Relaxed crystal structures

BaYCo4P4 (P4/mmm), relaxed in r2SCAN:
{"group": "P4/mmm", "cell": {"a": 3.826, "c": 10.856}, "sites": [["Ba", "1a", 0, 0, 0], ["Y", "1d", 0.5, 0.5, 0.5], ["Co", "4i", 0, 0.5, 0.2841], ["P", "2g", 0, 0, 0.3842], ["P", "2h", 0.5, 0.5, 0.1809]]}

KCo2P2 (I4/mmm), relaxed in r2SCAN:
{"group": "I4/mmm", "cell": {"a": 3.635, "c": 13.242}, "sites": [["K", "2a", 0, 0, 0], ["Co", "4d", 0, 0.5, 0.25], ["P", "4e", 0, 0, 0.3406]]}

LaCoPO (P4/nmm), relaxed in r2SCAN:
{"group": "P4/nmm", "origin": 2, "cell": {"a": 3.942, "c": 8.416}, "sites": [["La", "2c", 0.25, 0.25, 0.1519], ["Co", "2b", 0.75, 0.25, 0.5], ["P", "2c", 0.25, 0.25, 0.6225], ["O", "2a", 0.75, 0.25, 0]]}

MnCoP2 (Pmn21), relaxed in r2SCAN:
{"group": "Pmn2_1", "cell": {"a": 3.084, "b": 5.127, "c": 5.731}, "sites": [["Mn", "2a", 0, 0.7509, 0.197], ["Co", "2a", 0, 0.2476, 0.294], ["P", "2a", 0, 0.9372, 0.566], ["P", "2a", 0, 0.4451, 0.9272]]}

MnCoP2 (Pmn21), relaxed in PBE:
{"group": "Pmn2_1", "cell": {"a": 3.053, "b": 5.165, "c": 5.794}, "sites": [["Mn", "2a", 0, 0.7519, 0.197], ["Co", "2a", 0, 0.2491, 0.293], ["P", "2a", 0, 0.9382, 0.5628], ["P", "2a", 0, 0.4449, 0.9273]]}

KFeCoP2 (I-4m2), relaxed in r2SCAN:
{"group": "I-4m2", "cell": {"a": 3.696, "c": 13.166}, "sites": [["K", "2a", 0, 0, 0], ["Fe", "2c", 0, 0.5, 0.25], ["Co", "2d", 0, 0.5, 0.75], ["P", "4e", 0, 0, 0.3394]]}

K2CoP2 (Cmcm), relaxed in r2SCAN:
{"group": "Cmcm", "cell": {"a": 6.417, "b": 14.309, "c": 5.333}, "sites": [["K", "4c", 0, 0.7847, 0.25], ["K", "4c", 0, 0.4197, 0.25], ["Co", "4a", 0, 0, 0], ["P", "8g", 0.1695, 0.1022, 0.25]]}

Cs2CoP2 (Cmcm), relaxed in r2SCAN:
{"group": "Cmcm", "cell": {"a": 6.994, "b": 15.366, "c": 5.621}, "sites": [["Cs", "4c", 0, 0.7844, 0.25], ["Cs", "4c", 0, 0.4145, 0.25], ["Co", "4a", 0, 0, 0], ["P", "8g", 0.1554, 0.091, 0.25]]}

CsCoP (P4/nmm), relaxed in r2SCAN:
{"group": "P4/nmm", "origin": 2, "cell": {"a": 3.827, "c": 12.332}, "sites": [["Cs", "2c", 0.25, 0.25, 0.7345], ["Co", "2a", 0.75, 0.25, 0], ["P", "2c", 0.25, 0.25, 0.0877]]}

CrCoP (Pnma), relaxed in r2SCAN:
{"group": "Pnma", "cell": {"a": 5.855, "b": 3.518, "c": 6.693}, "sites": [["Cr", "4c", 0.9766, 0.25, 0.6681], ["Co", "4c", 0.8523, 0.25, 0.0683], ["P", "4c", 0.2238, 0.25, 0.1241]]}

CsCrCoP2 (I-4m2), relaxed in r2SCAN:
{"group": "I-4m2", "cell": {"a": 3.89, "c": 14.356}, "sites": [["Cs", "2a", 0, 0, 0], ["Cr", "2c", 0, 0.5, 0.25], ["Co", "2d", 0, 0.5, 0.75], ["P", "4e", 0, 0, 0.3297]]}

BaCrCoP2 (I-4m2), relaxed in r2SCAN:
{"group": "I-4m2", "cell": {"a": 3.908, "c": 12.63}, "sites": [["Ba", "2a", 0, 0, 0], ["Cr", "2c", 0, 0.5, 0.25], ["Co", "2d", 0, 0.5, 0.75], ["P", "4e", 0, 0, 0.3455]]}

KCrCoP2 (I-4m2), relaxed in r2SCAN:
{"group": "I-4m2", "cell": {"a": 3.847, "c": 12.916}, "sites": [["K", "2a", 0, 0, 0], ["Cr", "2c", 0, 0.5, 0.25], ["Co", "2d", 0, 0.5, 0.75], ["P", "4e", 0, 0, 0.3406]]}
